Relaxed structures from a DFT study of an N vacancy near the interface of Al2O3 on GaN(0001)

They can include metastable forms and reference structures, such as a clean host or a free molecule. Learned potentials proposed many of the starting structures, and made any amorphous part.

A periodic cell (Al104Ga150H8N149O158, charge -1), relaxed in HSE06:
569
Lattice="11.037 11.47 0 -11.92 11.47 0 -0.3313 -0.3754 23.6772" pbc="T T T"
N 2.471 3.996 0.047
N -3.626 5.506 0.047
N 0.331 21.539 0.035
N -0.548 4.793 0.127
N 0.788 10.101 0.05
N 8.287 13.923 0.118
N 2.085 15.478 0.074
N -0.965 16.253 0.136
N -4.088 16.905 0.071
N 0.305 1.677 0.19
N 4.741 6.259 0.16
N 6.949 8.519 0.177
N -4.519 8.566 0.161
N -7.579 9.368 0.189
N 3.898 9.362 0.195
N 6.091 11.626 0.248
N -5.378 11.653 0.227
N -0.118 13.171 0.204
N -3.229 13.97 0.153
N 4.304 17.739 0.184
N 1.675 7.066 0.258
N -1.443 7.85 0.3
N -2.342 10.925 0.311
N 9.138 10.873 0.286
N 1.241 18.532 0.264
N -1.892 19.281 0.304
Ga -6.802 12.936 0.604
Ga 4.26 4.46 0.695
Ga -8.955 10.619 0.735
Ga 4.719 12.948 0.681
Ga -9.79 13.656 0.682
Ga 1.711 13.671 0.708
Ga -4.782 15.158 0.731
Ga 6.91 15.213 0.679
Ga -1.017 3.011 0.774
Ga 1.204 5.245 0.797
Ga -1.914 6.019 0.808
Ga -4.925 6.763 0.781
Ga 3.482 7.564 0.823
Ga 0.339 8.366 0.84
Ga -5.815 9.847 0.829
Ga 5.667 9.805 0.842
Ga 2.544 10.629 0.753
Ga -0.521 11.354 0.815
Ga -1.471 14.489 0.797
Ga 3.868 15.939 0.757
Ga 0.783 16.712 0.811
Ga -2.369 17.444 0.824
Ga -5.361 18.165 0.81
Ga 3.036 19.05 0.829
Ga -0.116 19.812 0.843
Ga -0.971 22.794 0.798
Ga -2.8 9.113 0.897
Ga 8.672 9.064 0.896
Ga 7.853 12.193 0.857
Ga -3.638 12.258 0.903
N -6.77 12.885 2.6
N 2.093 2.199 2.654
N -0.984 2.98 2.724
N 4.255 4.496 2.658
N 1.214 5.267 2.738
N -4.939 6.805 2.739
N -8.944 10.625 2.699
N 2.552 10.618 2.717
N 10.946 11.371 2.74
N 4.763 12.9 2.671
N 1.703 13.673 2.679
N -1.344 14.457 2.732
N 6.961 15.206 2.679
N 3.885 15.963 2.719
N -1.87 6.037 2.758
N 3.458 7.55 2.758
N 0.362 8.336 2.773
N -2.752 9.142 2.818
N 8.726 9.08 2.818
N 5.67 9.812 2.778
N -5.814 9.885 2.764
N -0.516 11.387 2.754
N 7.85 12.158 2.784
N -3.628 12.315 2.826
N 0.828 16.746 2.751
N -2.244 17.506 2.761
N -5.312 18.127 2.772
N 3.013 19.049 2.763
N -0.074 19.809 2.776
Ga -6.174 14.722 3.009
Ga 2.541 3.97 3.343
Ga 4.794 6.235 3.343
Ga -8.491 12.418 3.322
Ga 3.008 12.401 3.348
Ga 5.21 14.681 3.335
Ga 0.346 1.697 3.352
Ga -0.543 4.76 3.386
Ga -3.636 5.509 3.364
Ga 1.685 7.039 3.388
Ga -1.421 7.832 3.391
Ga 6.979 8.488 3.413
Ga -4.515 8.594 3.407
Ga 3.88 9.341 3.377
Ga -7.597 9.381 3.366
Ga 0.8 10.118 3.407
Ga 9.177 10.873 3.404
Ga -2.312 10.964 3.407
Ga 6.079 11.628 3.372
Ga -5.403 11.711 3.354
Ga -0.061 13.176 3.37
Ga 8.285 13.953 3.374
Ga 2.129 15.448 3.367
Ga -0.934 16.232 3.395
Ga 4.332 17.752 3.36
Ga 1.249 18.527 3.398
Ga -1.846 19.275 3.401
Ga 0.359 21.588 3.401
Ga -3.17 14.209 3.467
Ga -3.927 16.756 3.45
N -6.213 14.713 5.152
N 0.354 1.694 5.313
N 2.554 3.981 5.305
N -0.528 4.75 5.341
N -3.621 5.519 5.316
N 4.775 6.288 5.302
N 1.673 7.04 5.338
N -1.408 7.812 5.341
N -4.502 8.595 5.349
N 3.876 9.35 5.329
N -7.6 9.367 5.319
N 6.088 11.645 5.321
N -5.385 11.662 5.307
N -8.481 12.419 5.285
N 3 12.402 5.309
N -0.066 13.165 5.331
N 8.305 13.939 5.331
N 5.214 14.693 5.298
N 2.119 15.455 5.328
N 4.331 17.764 5.315
N 1.241 18.52 5.348
N 0.357 21.585 5.347
N 6.978 8.583 5.356
N 0.796 10.106 5.351
N -2.28 10.887 5.353
N 9.193 10.879 5.353
N -3.132 13.93 5.424
N -0.948 16.226 5.358
N -4.038 17.014 5.401
N -1.835 19.286 5.354
Ga -4.936 6.804 5.949
Ga -8.03 7.578 5.95
Ga 3.447 7.553 5.944
Ga -5.833 9.887 5.948
Ga 4.76 12.914 5.95
Ga -6.704 12.962 5.883
Ga -4.492 15.211 5.947
Ga -7.559 15.946 5.862
Ga 3.89 15.973 5.928
Ga -0.078 -0.082 5.992
Ga 2.116 2.203 5.96
Ga -0.96 2.963 5.976
Ga -4.062 3.74 5.953
Ga 1.242 5.256 5.978
Ga -1.857 6.028 5.963
Ga 6.543 6.792 5.96
Ga 0.356 8.32 5.984
Ga -2.722 9.101 5.97
Ga 5.647 9.861 5.958
Ga -8.916 10.646 5.965
Ga 2.557 10.624 5.975
Ga -0.516 11.391 5.995
Ga 7.856 12.148 5.965
Ga -3.615 12.157 5.97
Ga 1.685 13.671 5.98
Ga -1.375 14.439 6.009
Ga 0.806 16.737 5.994
Ga -2.277 17.503 5.995
Ga -0.079 19.801 5.991
Ga -3.164 20.557 5.979
N 4.329 4.502 7.832
N 2.103 2.201 7.925
N -0.951 2.951 7.939
N -4.055 3.743 7.904
N -1.861 6.022 7.916
N -4.925 6.819 7.895
N 6.545 6.818 7.911
N -8.038 7.58 7.902
N 3.436 7.567 7.898
N 0.357 8.312 7.94
N -2.702 9.094 7.923
N -5.837 9.888 7.897
N 5.641 9.882 7.909
N -8.934 10.637 7.916
N 2.544 10.626 7.925
N -3.614 12.136 7.926
N 7.859 12.14 7.921
N -6.733 12.935 7.856
N 4.747 12.921 7.898
N 1.673 13.671 7.943
N -4.5 15.211 7.911
N 3.887 15.985 7.874
N -2.288 17.496 7.944
N -0.079 19.789 7.948
N -3.146 20.562 7.932
N 1.227 5.258 7.953
N -11.985 11.377 7.951
N -0.503 11.376 7.953
N -1.375 14.429 7.969
N 0.795 16.736 7.969
Ga -2.732 2.454 8.536
Ga 2.588 3.978 8.522
Ga -6.697 6.306 8.486
Ga 4.776 6.286 8.478
Ga -4.491 8.626 8.507
Ga 6.985 8.616 8.519
Ga -7.603 9.374 8.53
Ga 3.874 9.357 8.535
Ga -5.402 11.684 8.531
Ga -3.171 13.927 8.531
Ga -6.276 14.707 8.495
Ga 5.203 14.705 8.504
Ga 2.145 15.452 8.543
Ga 0.361 1.671 8.627
Ga -0.563 4.748 8.572
Ga -3.626 5.532 8.555
Ga 1.686 7.053 8.567
Ga -1.404 7.791 8.58
Ga -10.673 10.091 8.611
Ga 0.8 10.083 8.611
Ga -2.274 10.883 8.578
Ga 9.204 10.88 8.579
Ga 6.077 11.671 8.56
Ga -8.48 12.412 8.562
Ga 2.996 12.398 8.581
Ga -0.078 13.14 8.633
Ga -0.995 16.224 8.595
Ga -4.065 16.998 8.551
Ga 1.25 18.531 8.577
Ga -1.84 19.264 8.592
N -6.685 6.327 10.411
N 4.787 6.31 10.409
N -4.479 8.676 10.441
N -6.286 14.726 10.427
N 5.197 14.726 10.433
N -2.732 2.459 10.473
N 2.605 3.977 10.492
N -0.598 4.745 10.549
N -3.659 5.538 10.519
N -1.402 7.756 10.537
N 6.995 8.67 10.453
N -7.616 9.387 10.471
N 3.86 9.37 10.479
N -2.248 10.89 10.526
N 9.226 10.887 10.529
N -5.422 11.726 10.479
N 6.046 11.722 10.514
N -8.513 12.403 10.527
N 2.967 12.392 10.536
N -3.169 13.932 10.476
N 2.172 15.451 10.506
N -4.096 17.004 10.521
N -1.84 19.228 10.545
N 0.354 1.636 10.63
N 1.703 7.028 10.554
N -10.665 10.021 10.579
N 0.81 10.019 10.578
N -0.089 13.107 10.626
N -1.031 16.219 10.568
N 1.27 18.502 10.564
Ga -4.079 3.722 11.045
Ga 1.23 5.215 10.995
Ga -5.837 9.937 11.046
Ga -4.524 15.19 11.048
Ga 0.794 16.689 11.01
Ga -0.998 2.93 11.138
Ga 4.379 4.551 11.07
Ga -4.956 6.883 11.067
Ga 6.519 6.868 11.06
Ga -7.975 7.6 11.074
Ga 3.497 7.579 11.076
Ga -2.695 9.117 11.087
Ga 8.78 9.109 11.093
Ga 5.635 9.92 11.064
Ga -6.758 12.987 11.148
Ga -1.438 14.402 11.144
Ga 3.947 16.034 11.069
Ga 2.132 2.218 11.203
Ga 0.347 8.237 11.248
Ga -8.931 10.622 11.206
Ga 2.547 10.609 11.205
Ga -3.632 12.15 11.158
Ga 7.847 12.145 11.166
Ga 4.704 12.999 11.175
Ga 1.69 13.683 11.184
Ga -1.938 6.025 11.267
Ga -11.979 11.267 11.3
Ga -0.499 11.275 11.293
Ga -2.378 17.493 11.274
Ga -0.093 19.708 11.253
H -3.602 12.107 12.699
H 7.886 12.114 12.706
O 1.09 5.038 12.829
O -4.879 7.415 12.829
O 6.587 7.373 12.83
O 0.657 16.488 12.84
O -7.569 7.541 12.873
O 3.885 7.491 12.881
O -2.385 8.981 12.92
O -6.133 10.037 12.862
O 5.326 9.979 12.88
O -7.082 13.342 12.935
O 4.313 13.453 12.944
O -4.61 14.836 12.872
O 6.874 14.84 12.869
O -7.187 16.209 12.933
O 4.345 16.27 12.917
O -2.846 20.423 12.922
O 1.846 2.478 13.049
O 1.402 13.907 13.018
O -1.088 3.007 13.077
O -2.441 6.15 13.131
O -0.234 10.728 13.096
O -8.923 10.84 13.096
O 2.564 10.832 13.091
O -1.518 14.472 13.088
O -2.88 17.6 13.139
O -0.683 22.16 13.097
O 0.235 7.865 13.163
O -0.218 19.305 13.155
Al -3.319 7.694 13.658
Al -6.331 14.74 13.748
Al 5.168 14.795 13.746
Al -3.778 19.134 13.663
Al 0.501 3.599 13.784
Al -6.165 8.428 13.794
Al 5.297 8.363 13.801
Al 0.092 15.037 13.78
Al -2.759 2.901 13.886
Al 4.021 6.059 13.915
Al 0.832 6.383 13.934
Al -7.302 10.948 13.923
Al -3.199 14.381 13.884
Al 3.621 17.577 13.894
Al 0.406 17.841 13.936
Al 4.161 10.864 13.95
Al -0.895 9.228 14.067
Al -1.352 20.657 14.07
Al -10.35 11.092 14.329
Al 1.137 11.157 14.309
Al 2.452 13.858 14.468
Al -9.123 13.856 14.565
O 8.213 12.796 14.743
O 2.016 17.666 14.724
O -0.296 5.238 14.819
O 2.421 6.197 14.76
O -4.492 8.643 14.845
O 6.955 8.612 14.846
O -3.268 12.811 14.757
Al -2.147 5.748 14.912
O -0.714 16.722 14.851
Al -2.571 17.208 14.919
O 4.249 9.399 14.98
O -7.197 9.462 14.955
O 5.091 11.935 14.993
O -6.393 11.963 15.037
O -7.813 15.007 15.026
O 3.703 15.056 14.996
O 5.083 6.847 15.051
O -6.39 6.898 15.059
O -1.831 7.637 15.102
O -2.309 19.093 15.105
O 0.417 0.75 15.188
O -2.51 4.029 15.173
O 0.714 9.644 15.234
O 9.428 10.237 15.203
O -2.018 10.28 15.223
O -8.886 12.205 15.235
O 2.616 12.213 15.205
O -0.009 12.267 15.194
O 6.226 14.442 15.217
O -5.272 14.454 15.228
O -2.963 15.505 15.174
O 0.244 21.032 15.232
O 0.968 14.607 15.318
O 1.312 3.133 15.367
Al -1.76 12.012 15.375
Al 9.698 11.956 15.362
Al 6.581 12.637 15.579
Al -4.898 12.656 15.599
O -3.96 5.949 15.656
O -4.392 17.422 15.696
Al 7.948 9.636 15.923
Al -3.495 9.656 15.934
Al -4.962 7.346 16.116
Al 6.483 7.322 16.127
Al -4.022 4.225 16.284
Al -4.471 15.7 16.292
Al 2.404 6.481 16.511
O 7.247 11.09 16.54
Al -7.426 12.319 16.523
Al 4.056 12.309 16.49
Al 2.041 17.991 16.459
Al 0.598 1.948 16.646
Al -0.18 5.043 16.623
Al -7.372 9.184 16.64
O -4.223 11.098 16.554
Al 0.217 13.51 16.628
Al -0.552 16.641 16.65
Al 4.051 9.148 16.669
Al 3.886 15.425 16.723
O -1.174 1.428 16.831
O -8.821 8.223 16.811
O 2.559 8.214 16.845
O -1.576 13.027 16.805
Al -7.587 15.402 16.757
O 0.327 18.151 16.786
O -1.762 5.824 16.946
O 0.737 6.458 16.911
Al 0.973 9.127 16.891
Al 0.5 20.381 16.864
Al -1.854 7.61 17.024
O -2.164 17.316 16.975
Al -2.358 19.087 17.025
O -3.496 8.289 17.072
O 7.928 8.288 17.085
O -5.764 12.919 17.217
O 5.7 12.894 17.191
O -8.124 13.819 17.338
O 3.371 13.833 17.29
O 3.225 5.211 17.41
O 5.3 8.041 17.353
O -6.124 8.077 17.35
O -0.708 8.907 17.437
O -6.009 15.974 17.39
O 5.465 15.984 17.361
O 2.757 16.684 17.392
O -1.207 20.358 17.436
O -0.061 3.534 17.507
O -7.477 10.754 17.466
O 3.963 10.75 17.453
O -0.307 15.131 17.493
O -2.987 3.818 17.768
O -3.411 15.307 17.765
Al -1.926 2.456 18.018
Al -2.412 13.921 18.031
Al -4.787 11.82 18.075
Al 6.697 11.82 18.065
O -10.45 12.846 18.126
O 1.056 12.894 18.133
O -9.968 9.775 18.438
O 1.539 9.872 18.48
Al -2.431 5.36 18.688
O -3.425 12.632 18.744
O 8.04 12.646 18.744
Al -2.865 16.832 18.709
O -1.792 7.22 18.982
Al -8.661 13.774 19.039
Al 2.866 13.799 18.983
O -2.259 18.687 19.023
Al -6.41 7.687 19.058
Al 5.048 7.678 19.073
Al -1.207 9.33 19.112
Al -1.673 20.768 19.118
O 5.891 10.787 19.245
Al -10.409 11.391 19.16
Al 1.084 11.472 19.211
Al -6.04 16.117 19.225
Al 5.442 16.111 19.188
O 2.092 3.695 19.325
O -5.574 10.79 19.263
O -0.641 11.049 19.308
O -1.103 22.48 19.287
Al 0.276 3.471 19.385
O -0.793 4.968 19.437
Al 2.902 5.322 19.369
O -6.84 6.016 19.393
O 4.622 6.014 19.419
O -7.747 8.802 19.428
O 3.722 8.818 19.419
O -2.796 10.125 19.377
O 8.657 10.112 19.387
Al -7.393 10.633 19.36
Al 4.073 10.652 19.358
Al -0.122 14.961 19.362
O 1.712 15.155 19.382
O -1.216 16.442 19.439
Al 2.478 16.804 19.378
O 1.197 18.107 19.432
O -0.946 2.194 19.506
O 1.654 6.656 19.467
O -1.369 13.699 19.468
O -8.562 12.01 19.561
O 2.944 12.077 19.598
O -3.957 5.211 19.701
Al 1.918 8.457 19.659
Al -2.063 11.995 19.703
Al 9.399 11.965 19.681
O -7.136 14.746 19.683
O 4.372 14.745 19.676
O -4.385 16.666 19.709
Al 1.48 19.907 19.652
Al -0.219 6.671 19.81
Al -0.673 18.14 19.841
O 6.473 8.089 19.949
Al -4.364 9.691 19.885
Al 7.086 9.681 19.888
O -4.997 8.107 19.953
O 0.088 8.514 20.084
O -0.356 19.962 20.096
O -10.375 11.128 21.103
O 1.127 11.204 21.141
O 0.492 3.641 21.296
O 3.03 5.12 21.295
O -7.528 10.612 21.319
O 3.959 10.621 21.323
O -5.179 13.597 21.305
O 0.089 15.104 21.303
O 2.601 16.626 21.305
O -2.61 12.126 21.43
O 8.854 12.088 21.415
O 6.28 13.561 21.354
O -8.663 13.71 21.403
O -9.454 8.617 21.473
O 2.018 8.667 21.475
Al -6.703 14.408 21.511
O -6.124 16.261 21.498
O 5.353 16.251 21.54
O -2.539 3.861 21.589
O -0.726 6.327 21.552
Al -8.82 11.895 21.643
O 2.963 13.759 21.551
Al 4.794 14.417 21.565
O -2.955 15.33 21.595
O -1.159 17.779 21.57
Al -3.89 5.138 21.657
O -3.469 6.929 21.732
O 4.803 7.642 21.744
O 7.211 9.741 21.657
O -4.236 9.764 21.65
Al 2.715 11.93 21.687
Al -4.332 16.576 21.675
Al 2.19 3.632 21.839
O -6.656 7.641 21.754
O -1.46 9.286 21.768
Al 0.462 9.612 21.782
O -3.926 18.367 21.751
O -1.923 20.709 21.753
Al 0.009 21.027 21.766
Al -0.9 4.531 21.924
Al 6.607 8.047 21.914
Al -4.857 8.077 21.904
Al -3.6 13.632 21.946
Al 7.891 13.601 21.909
Al 1.79 15.122 21.855
Al -1.316 15.982 21.94
Al 4.462 5.888 21.978
Al -7.833 8.997 22.01
Al 3.646 9.007 22.019
Al 4.031 17.37 22.005
Al 8.742 10.461 22.144
Al -1.864 7.543 22.153
Al -2.726 10.503 22.17
Al -2.32 18.977 22.162
H -0.057 1.281 22.849
H 1.343 6.72 22.918
H -5.627 11.23 22.889
H 5.797 11.213 22.907
H -0.471 12.774 22.863
H 0.909 18.188 22.924
N -6.814 14.301 23.462
N -8.879 11.963 23.612
N 2.647 11.984 23.658
N 4.816 14.334 23.66
